Relaxed structures: Fm-3m Na2O(110) on Pm-3m CsBr(110)

4 cells of Na2O(110) on 3 of CsBr(110), with [1-10] along [1-11]; the film is strained by −4.2% and −4.2% in the plane and +2.8% along its normal. The learned potential PET-MAD placed the film on the substrate, for up to three pairs of terminations. DFT then relaxed up to 6 Å on each side of the interface, with the rest of the substrate held and the rest of the film rigid, and the same atoms of each slab alone.

The interface (18 Br, 18 Cs, 80 Na and 40 O atoms), relaxed in r2SCAN+rVV10:
156
Lattice="4.2709 6.04 0 -8.5418 6.04 0 0 0 50.4" pbc="T T F"
Cs -4.271 3.019 7.225
Cs 0 3.019 7.225
Br -6.407 6.035 7.212
Br -2.136 6.035 7.212
Br 2.135 6.035 7.212
Cs -4.271 9.059 7.225
Br -2.144 3.018 10.229
Br 2.127 3.018 10.229
Cs -8.531 6.049 10.236
Cs -4.26 6.049 10.236
Cs 0.011 6.049 10.236
Br -2.144 9.058 10.229
Cs -4.271 3.02 13.265
Cs 0 3.02 13.265
Br -6.406 6.04 13.265
Br -2.135 6.04 13.265
Br 2.135 6.04 13.265
Cs -4.271 9.06 13.265
Cs 0 0 16.285
Br -2.135 3.02 16.285
Br 2.135 3.02 16.285
Cs -4.271 6.04 16.285
Cs 0 6.04 16.285
Br -2.135 9.06 16.285
Br 2.135 6.035 19.249
Cs -0.009 3.021 19.318
Br -6.385 5.974 19.344
Cs 0.023 9.028 19.318
Cs -4.3 9.075 19.307
Br -2.167 6.093 19.35
Br -2.101 2.912 22.203
Br 2.09 3.101 22.18
Cs -4.289 6.035 22.301
Cs -0.022 6.171 22.399
Cs -4.256 11.937 22.372
Br -2.136 9.055 22.794
Na -2.16 2.281 25.147
Na -4.28 3.554 25.149
Na 2.128 3.602 25.095
Na -4.3 8.369 25.207
Na -6.495 5.147 25.322
Na -2.095 6.757 25.342
O -2.231 4.522 25.426
O 0.07 7.349 25.354
O -6.362 7.397 25.396
O -4.389 10.606 25.383
Na 0.058 0.721 25.52
Na -0.104 5.142 25.505
O -5.389 4.423 27.244
O -3.212 7.505 27.244
O -1.07 1.456 27.313
O 1.007 4.434 27.32
Na -3.267 5.199 27.293
Na 3.128 5.172 27.315
Na -5.343 6.721 27.285
Na 1.075 6.749 27.31
Na -1.039 8.214 27.31
Na -3.285 9.762 27.325
Na 1.123 2.21 27.355
Na -1.179 3.686 27.372
Na -0.039 0.69 29.299
Na -2.148 2.174 29.333
Na -4.329 3.712 29.305
Na 2.086 3.712 29.335
O -2.187 4.46 29.324
Na -6.417 5.194 29.291
Na -0.022 5.199 29.304
Na -2.184 6.735 29.287
O -6.417 7.467 29.316
O -0.025 7.475 29.309
Na -4.274 8.214 29.302
O -4.307 10.493 29.314
O -1.099 1.434 31.306
Na 1.056 2.176 31.308
Na -1.115 3.71 31.308
O -5.37 4.454 31.306
O 1.036 4.454 31.306
Na -3.215 5.196 31.308
Na 3.191 5.196 31.308
Na -5.386 6.73 31.308
Na 1.02 6.73 31.308
O -3.234 7.474 31.306
Na -1.08 8.216 31.308
Na -3.251 9.75 31.308
Na -0.047 0.69 33.292
Na -2.148 2.176 33.292
Na -4.318 3.71 33.292
Na 2.088 3.71 33.292
O -2.167 4.454 33.291
Na -6.418 5.196 33.292
Na -0.012 5.196 33.292
Na -2.183 6.73 33.292
O -6.438 7.474 33.291
O -0.031 7.474 33.291
Na -4.283 8.216 33.292
O -4.302 10.494 33.291
O -1.099 1.434 35.275
Na 1.056 2.176 35.277
Na -1.115 3.71 35.276
O -5.37 4.454 35.275
O 1.036 4.454 35.275
Na -3.215 5.196 35.277
Na 3.191 5.196 35.277
Na -5.386 6.73 35.276
Na 1.02 6.73 35.276
O -3.234 7.474 35.275
Na -1.08 8.216 35.277
Na -3.251 9.75 35.276
Na -0.047 0.69 37.26
Na -2.148 2.176 37.261
Na -4.318 3.71 37.26
Na 2.088 3.71 37.26
O -2.167 4.454 37.259
Na -6.418 5.196 37.261
Na -0.012 5.196 37.261
Na -2.183 6.73 37.26
O -6.438 7.474 37.259
O -0.031 7.474 37.259
Na -4.283 8.216 37.261
O -4.302 10.494 37.259
O -1.097 1.434 39.216
Na 1.058 2.176 39.234
Na -1.113 3.709 39.232
O -5.368 4.454 39.216
O 1.038 4.454 39.216
Na -3.213 5.196 39.234
Na 3.193 5.196 39.234
Na -5.384 6.729 39.232
Na 1.022 6.729 39.232
O -3.233 7.474 39.216
Na -1.077 8.216 39.234
Na -3.249 9.749 39.232
Na -0.047 0.692 41.193
Na -2.147 2.178 41.193
Na -4.318 3.712 41.193
Na 2.089 3.712 41.193
Na -6.418 5.197 41.193
Na -0.011 5.197 41.193
Na -2.182 6.732 41.193
Na -4.282 8.217 41.193
O -2.165 4.454 41.267
O -6.436 7.474 41.267
O -0.03 7.474 41.267
O -4.301 10.494 41.267
O -1.095 1.437 43.072
O -5.366 4.457 43.072
O 1.04 4.457 43.072
O -3.231 7.477 43.072
Na 0.994 2.227 43.228
Na -1.044 3.664 43.227
Na -3.277 5.247 43.228
Na 3.129 5.247 43.228
Na -5.315 6.684 43.227
Na 1.091 6.684 43.227
Na -1.142 8.267 43.228
Na -3.18 9.704 43.227

The strained slab of Fm-3m Na2O(110) alone (80 Na and 40 O atoms), relaxed in r2SCAN+rVV10:
120
Lattice="4.2709 6.04 0 -8.5418 6.04 0 0 0 32" pbc="T T F"
Na 0.024 0.642 7.059
Na -2.209 2.224 7.055
Na -4.247 3.662 7.059
Na 2.159 3.662 7.059
Na -6.48 5.244 7.055
Na -0.073 5.244 7.055
Na -2.112 6.682 7.059
Na -4.344 8.264 7.055
O -2.162 4.455 7.212
O -6.433 7.474 7.212
O -0.027 7.474 7.212
O -4.298 10.495 7.212
O -1.096 1.433 9.017
O -5.367 4.452 9.017
O 1.039 4.452 9.017
O -3.232 7.473 9.017
Na 1.058 2.175 9.091
Na -1.113 3.71 9.091
Na -3.213 5.195 9.091
Na 3.193 5.195 9.091
Na -5.384 6.73 9.091
Na 1.022 6.73 9.091
Na -1.078 8.215 9.091
Na -3.249 9.75 9.091
Na -0.047 0.69 11.051
Na -2.147 2.176 11.051
Na -4.318 3.709 11.051
Na 2.088 3.709 11.051
O -2.165 4.453 11.068
Na -6.418 5.196 11.051
Na -0.012 5.196 11.051
Na -2.183 6.729 11.051
O -6.436 7.473 11.068
O -0.03 7.473 11.068
Na -4.282 8.216 11.051
O -4.301 10.493 11.068
O -1.099 1.433 13.023
Na 1.055 2.175 13.025
Na -1.116 3.709 13.025
O -5.37 4.453 13.023
O 1.036 4.453 13.023
Na -3.216 5.195 13.025
Na 3.191 5.195 13.025
Na -5.386 6.729 13.025
Na 1.02 6.729 13.025
O -3.235 7.473 13.023
Na -1.08 8.215 13.025
Na -3.251 9.749 13.025
Na -0.048 0.689 15.009
Na -2.148 2.175 15.009
Na -4.319 3.709 15.009
Na 2.088 3.709 15.009
O -2.167 4.453 15.007
Na -6.419 5.195 15.009
Na -0.013 5.195 15.009
Na -2.183 6.729 15.009
O -6.438 7.473 15.007
O -0.032 7.473 15.007
Na -4.284 8.215 15.009
O -4.303 10.493 15.007
O -1.099 1.433 16.991
Na 1.055 2.175 16.993
Na -1.116 3.709 16.993
O -5.37 4.453 16.991
O 1.036 4.453 16.991
Na -3.216 5.195 16.993
Na 3.191 5.195 16.993
Na -5.386 6.729 16.993
Na 1.02 6.729 16.993
O -3.235 7.473 16.991
Na -1.08 8.215 16.993
Na -3.251 9.749 16.993
Na -0.048 0.689 18.977
Na -2.148 2.175 18.977
Na -4.319 3.709 18.977
Na 2.088 3.709 18.977
O -2.167 4.453 18.976
Na -6.419 5.195 18.977
Na -0.013 5.195 18.977
Na -2.183 6.729 18.977
O -6.438 7.473 18.976
O -0.032 7.473 18.976
Na -4.284 8.215 18.977
O -4.303 10.493 18.976
O -1.098 1.433 20.933
Na -1.114 3.708 20.949
O -5.369 4.453 20.933
O 1.038 4.453 20.933
Na -5.385 6.728 20.949
Na 1.022 6.728 20.949
O -3.233 7.473 20.933
Na -3.249 9.748 20.949
Na 1.058 2.175 20.951
Na -3.213 5.195 20.951
Na 3.193 5.195 20.951
Na -1.078 8.215 20.951
Na -0.047 0.691 22.91
Na -2.147 2.177 22.91
Na -4.318 3.711 22.91
Na 2.088 3.711 22.91
Na -6.418 5.197 22.91
Na -0.012 5.197 22.91
Na -2.183 6.731 22.91
Na -4.283 8.217 22.91
O -2.166 4.453 22.983
O -6.436 7.473 22.983
O -0.03 7.473 22.983
O -4.301 10.493 22.983
O -1.096 1.436 24.789
O -5.367 4.456 24.789
O 1.039 4.456 24.789
O -3.232 7.476 24.789
Na 0.993 2.226 24.945
Na -1.045 3.663 24.943
Na -3.278 5.246 24.945
Na 3.129 5.246 24.945
Na -5.316 6.683 24.943
Na 1.091 6.683 24.943
Na -1.142 8.266 24.945
Na -3.18 9.703 24.943
